Relaxed point defects in Al8SbAs7 (F-43m)

Each is one defect in a periodic cell, named by the atoms that it adds and removes. Nearby atoms may have rearranged, and its site needn't be the most stable one. Unless it was free, the lattice is the bulk crystal's, which may come from another functional.

Ge in place of one Sb atom (Al64As56GeSb7, charge -1), relaxed in r2SCAN:
128
Lattice="-11.4845 0 11.4845 0 11.4845 11.4845 -11.4845 11.4845 0" pbc="T T T"
As -5.734 2.869 2.869
As -2.871 5.734 2.871
As -8.617 5.752 2.867
As -5.752 8.615 2.87
Al -4.311 4.311 4.311
Al -7.175 7.175 4.311
Al -10.053 10.054 4.288
Al -12.917 12.918 4.29
As -8.616 2.869 5.749
As -2.868 2.869 5.734
As -5.744 5.741 5.744
As -14.355 8.612 5.743
As -8.616 8.617 5.733
As -11.485 11.484 5.737
As -8.612 14.354 5.743
As -2.87 8.614 5.752
Al -7.175 4.31 7.175
Al -9.986 7.235 7.233
Al -4.311 7.174 7.175
Al -7.233 9.987 7.233
Al -12.915 10.054 7.169
Al -10.054 12.915 7.167
Al -15.735 12.983 7.234
Al -12.982 15.736 7.234
As -5.749 2.869 8.616
As -14.354 5.741 8.614
As -8.615 5.735 8.615
As -2.867 5.751 8.617
As -17.225 8.612 8.613
As -11.489 8.611 8.613
As -5.733 8.616 8.616
As -14.357 11.479 8.613
As -8.612 11.488 8.612
As -11.48 14.356 8.612
As -5.742 14.354 8.613
As -8.612 17.224 8.612
Al -7.233 7.235 9.986
Al -9.988 9.989 9.988
Al -12.98 12.98 9.989
Al -15.734 15.736 9.986
Al -10.05 4.291 10.05
Al -12.914 7.168 10.055
Al -15.8 10.054 10.055
Al -4.289 10.053 10.053
Al -18.679 12.918 10.051
Al -7.167 12.915 10.054
Al -10.054 15.801 10.054
Al -12.915 18.681 10.053
As -11.484 5.734 11.484
As -14.357 8.611 11.481
As -8.612 8.611 11.489
As -17.233 11.484 11.483
Sb -11.484 11.483 11.485
As -5.737 11.483 11.486
As -20.119 14.333 11.489
As -14.357 14.356 11.489
As -8.612 14.356 11.48
Sb -17.227 17.226 11.488
As -11.484 17.23 11.484
As -14.334 20.118 11.492
Ge -11.483 22.963 11.485
Al -12.919 4.292 12.919
Al -10.055 7.168 12.915
Al -18.68 10.053 12.916
Al -7.169 10.054 12.915
Al -21.586 12.871 12.867
Al -15.801 12.914 12.915
Al -4.29 12.918 12.917
Al -12.915 15.801 12.915
Al -10.053 18.682 12.915
Al -12.872 21.586 12.871
Al -15.736 7.234 12.983
Al -12.98 9.989 12.981
Al -9.989 12.98 12.98
Al -18.735 15.717 12.966
Al -7.234 15.736 12.982
Al -15.717 18.735 12.967
As -20.121 11.49 14.331
As -22.964 14.333 14.334
As -11.493 20.119 14.333
As -14.336 22.963 14.335
As -8.613 5.741 14.355
As -11.48 8.611 14.358
As -5.743 8.612 14.356
As -14.357 11.487 14.358
As -8.612 11.479 14.357
As -17.226 14.354 14.356
As -11.489 14.355 14.357
As -14.355 17.224 14.356
Al -12.983 7.234 15.736
Al -15.736 9.986 15.736
Al -18.736 12.965 15.717
Al -7.234 12.983 15.735
Al -21.486 15.717 15.718
Al -9.986 15.736 15.734
Al -12.967 18.736 15.717
Al -15.718 21.486 15.718
Al -10.055 10.054 15.801
Al -12.914 12.914 15.801
Al -15.793 15.793 15.794
Al -18.659 18.659 15.793
As -8.613 8.612 17.225
Sb -17.227 11.487 17.227
As -11.483 11.484 17.234
As -14.355 14.354 17.227
Sb -22.965 17.226 17.227
As -17.225 17.226 17.226
Sb -11.488 17.226 17.227
Sb -17.227 22.965 17.227
Al -12.917 10.052 18.68
Al -10.051 12.918 18.679
Al -15.717 12.965 18.736
Al -12.965 15.717 18.736
Al -18.658 15.794 18.658
Al -21.485 18.735 18.736
Al -15.792 18.659 18.66
Al -18.735 21.485 18.735
As -14.331 11.489 20.122
As -11.489 14.332 20.121
As -22.961 20.118 20.119
As -20.117 22.963 20.118
Al -15.717 15.717 21.487
Al -18.735 18.735 21.486
Al -12.867 12.87 21.587
Al -21.581 21.585 21.581
As -14.333 14.333 22.965
Sb -17.227 17.226 22.965
As -20.119 20.119 22.961

Ge in place of one Sb atom (Al64As56GeSb7, charge +1, atomic moments summing to 1 μB), relaxed in r2SCAN:
128
Lattice="-11.4845 0 11.4845 0 11.4845 11.4845 -11.4845 11.4845 0" pbc="T T T"
Ge -0.031 0.029 0.002
As -8.638 8.65 0.018
As -11.483 14.312 2.836
As -2.869 0.017 2.87
As -5.735 2.878 2.869
As -2.86 5.722 2.861
As -8.614 5.756 2.869
As -11.478 8.639 2.858
As -5.739 8.605 2.872
As -8.607 11.466 2.875
Al -4.309 4.315 4.309
Al -7.17 7.173 4.313
Al -10.048 10.05 4.319
Al -12.914 12.916 4.316
Sb -5.744 0.01 5.743
As -8.611 2.879 5.743
As -2.867 2.879 5.737
Sb -11.484 5.747 5.743
As -5.74 5.742 5.742
As -8.61 8.608 5.742
As -2.869 8.607 5.743
As -11.483 11.484 5.745
As -14.357 8.613 5.753
As -8.614 14.355 5.75
Al -7.172 4.315 7.172
Al -9.99 7.233 7.244
Al -4.312 7.174 7.171
Al -7.239 9.986 7.24
Al -12.914 10.055 7.175
Al -10.055 12.914 7.175
Al -15.724 12.98 7.239
Al -12.978 15.731 7.245
As -8.617 0.029 8.618
As -5.739 2.88 8.609
As -14.356 5.745 8.614
As -8.618 5.726 8.618
As -2.866 5.759 8.616
As -17.223 8.614 8.618
As -11.49 8.615 8.614
As -5.739 8.609 8.613
As -0.014 8.66 8.649
As -14.355 11.479 8.614
As -8.613 11.492 8.614
As -2.875 11.475 8.609
As -11.478 14.356 8.615
As -5.751 14.357 8.614
As -8.62 17.23 8.622
Al -7.245 7.235 9.988
Al -9.99 9.986 9.99
Al -4.315 10.056 10.048
Al -12.98 12.978 9.989
Al -15.724 15.73 9.991
Al -10.063 4.3 10.055
Al -12.915 7.174 10.053
Al -15.792 10.055 10.056
Al -18.641 12.923 10.051
Al -7.174 12.916 10.055
Al -10.055 15.795 10.058
Al -12.914 18.666 10.066
Sb -17.226 5.747 11.485
As -11.483 5.745 11.482
Sb -5.741 5.748 11.481
As -14.353 8.613 11.479
As -8.614 8.615 11.491
As -2.851 8.647 11.481
As -17.221 11.485 11.485
Sb -11.483 11.49 11.485
As -5.743 11.485 11.484
As -20.116 14.324 11.474
As -2.846 14.321 11.479
As -14.354 14.355 11.491
As -8.613 14.356 11.48
As -11.485 17.224 11.488
Al -12.907 4.294 12.901
Al -10.055 7.174 12.913
Al -18.645 10.053 12.925
Al -7.174 10.057 12.914
Al -21.504 12.849 12.923
Al -15.793 12.914 12.916
Al -4.313 12.919 12.912
Al -12.916 15.795 12.918
Al -10.061 18.665 12.918
Al -12.913 21.561 12.934
Al -15.723 7.231 12.98
Al -12.978 9.986 12.978
Al -9.988 12.979 12.981
Al -18.733 15.71 12.987
Al -7.24 15.731 12.979
Al -15.721 18.735 12.988
As -8.614 5.744 14.354
As -11.477 8.614 14.355
As -5.753 8.613 14.358
As -14.354 11.488 14.356
As -8.613 11.479 14.356
As -17.219 14.354 14.357
As -11.49 14.356 14.357
As -14.353 17.226 14.355
Al -12.98 7.232 15.723
Al -15.73 9.984 15.732
Al -18.726 12.977 15.732
Al -7.239 12.981 15.726
Al -21.471 15.708 15.719
Al -9.99 15.731 15.728
Al -12.98 18.732 15.726
Al -15.727 21.459 15.729
Al -10.056 10.057 15.794
Al -12.916 12.916 15.795
Al -15.795 15.799 15.797
Al -18.658 18.652 15.802
Sb -11.484 5.748 17.225
As -8.618 8.614 17.223
Sb -17.224 11.489 17.227
As -11.485 11.486 17.224
As -14.357 14.356 17.221
As -17.228 17.223 17.23
Al -10.055 12.926 18.647
Al -12.926 10.059 18.651
Al -15.731 12.979 18.727
Al -12.982 15.714 18.731
Al -18.662 15.801 18.663
Al -21.475 18.74 18.744
Al -15.799 18.654 18.66
Al -18.727 21.461 18.73
As -11.483 14.33 20.112
Al -12.92 12.863 21.511
Al -15.721 15.712 21.473
Al -18.737 18.737 21.479
Al -21.512 21.573 21.536

Ge in place of one Sb atom (Al64As56GeSb7, atomic moments summing to 0.5 μB), loosely relaxed in r2SCAN:
128
Lattice="-11.4845 0 11.4845 0 11.4845 11.4845 -11.4845 11.4845 0" pbc="T T T"
Sb -5.745 5.745 0.002
As -8.632 8.629 0.015
As -2.833 0.002 2.829
As -5.73 2.868 2.871
As -8.608 5.742 2.877
As -2.87 5.735 2.87
As -11.476 8.624 2.853
As -5.749 8.615 2.872
Al -4.309 4.313 4.311
Al -7.17 7.174 4.314
Al -10.049 10.058 4.297
Al -12.905 12.917 4.295
Sb -5.744 0.005 5.744
As -2.868 2.865 5.729
Sb -11.486 5.744 5.741
As -5.741 5.741 5.744
As -14.356 8.615 5.745
As -8.615 8.614 5.732
As -11.483 11.484 5.74
As -8.612 14.359 5.746
As -8.612 2.869 5.754
As -2.871 8.614 5.751
Al -7.172 4.314 7.176
Al -9.988 7.237 7.234
Al -4.311 7.175 7.174
Al -7.238 9.987 7.234
Al -12.913 10.056 7.171
Al -10.052 12.917 7.169
Al -15.728 12.981 7.238
Al -12.978 15.726 7.23
As -11.489 2.861 8.63
As -5.751 2.866 8.615
As -8.615 5.736 8.614
As -2.874 5.739 8.608
As -14.36 5.752 8.611
As -17.225 8.616 8.618
As -11.49 8.612 8.611
As -5.737 8.615 8.612
As -0.014 8.633 8.639
As -14.355 11.479 8.613
As -8.615 11.489 8.612
As -2.852 11.488 8.634
As -11.479 14.355 8.611
As -5.746 14.356 8.614
As -8.617 17.228 8.616
As -8.654 0.008 8.657
Al -7.238 7.239 9.987
Al -9.991 9.988 9.988
Al -4.302 10.059 10.047
Al -12.978 12.98 9.989
Al -15.734 15.727 9.99
Al -12.921 18.653 10.048
Al -10.054 4.302 10.052
Al -12.915 7.173 10.054
Al -15.795 10.056 10.056
Al -18.665 12.921 10.064
Al -7.175 12.917 10.052
Al -10.054 15.797 10.053
Ge -11.487 0.051 11.493
As -14.341 2.861 11.483
As -8.628 2.861 11.488
As -11.484 5.744 11.484
Sb -5.744 5.743 11.485
As -14.356 8.612 11.481
As -8.616 8.613 11.49
As -2.854 8.627 11.471
As -17.222 11.486 11.487
Sb -11.484 11.486 11.486
As -5.745 11.486 11.483
As -14.355 14.354 11.49
As -8.614 14.357 11.481
As -11.484 17.224 11.486
Al -12.915 4.302 12.915
Al -10.055 7.174 12.917
Al -18.665 10.06 12.923
Al -7.176 10.057 12.913
Al -21.559 12.887 12.886
Al -15.796 12.918 12.92
Al -4.301 12.919 12.906
Al -12.916 15.797 12.917
Al -10.049 18.654 12.924
Al -12.867 21.517 12.863
Al -15.733 7.236 12.983
Al -12.98 9.988 12.98
Al -9.99 12.981 12.981
Al -18.733 15.721 12.979
Al -7.233 15.728 12.982
Al -15.721 18.73 12.97
As -11.48 2.859 14.337
As -20.114 11.49 14.338
As -8.612 5.752 14.361
As -11.481 8.614 14.359
As -5.746 8.616 14.352
As -14.355 11.488 14.359
As -8.615 11.48 14.358
As -17.224 14.358 14.359
As -11.489 14.357 14.359
As -14.356 17.227 14.355
Al -12.981 7.236 15.735
Al -15.733 9.987 15.735
Al -18.734 12.971 15.721
Al -7.238 12.983 15.73
Al -21.478 15.72 15.721
Al -9.988 15.728 15.737
Al -12.973 18.729 15.722
Al -15.712 21.467 15.711
Al -10.058 10.058 15.798
Al -12.917 12.917 15.8
Al -15.793 15.795 15.796
Al -18.658 18.662 15.8
As -8.62 8.618 17.229
Sb -17.227 11.489 17.227
As -11.486 11.487 17.232
As -14.357 14.355 17.227
Sb -22.964 17.231 17.23
As -17.23 17.224 17.225
Al -12.922 10.059 18.67
Al -10.062 12.924 18.67
Al -15.721 12.969 18.736
Al -12.977 15.724 18.732
Al -18.66 15.796 18.662
Al -21.485 18.733 18.738
Al -15.801 18.657 18.654
Al -18.743 21.467 18.745
Al -15.724 15.723 21.477
Al -18.733 18.73 21.482
Al -12.892 12.89 21.56
Al -21.583 21.522 21.586
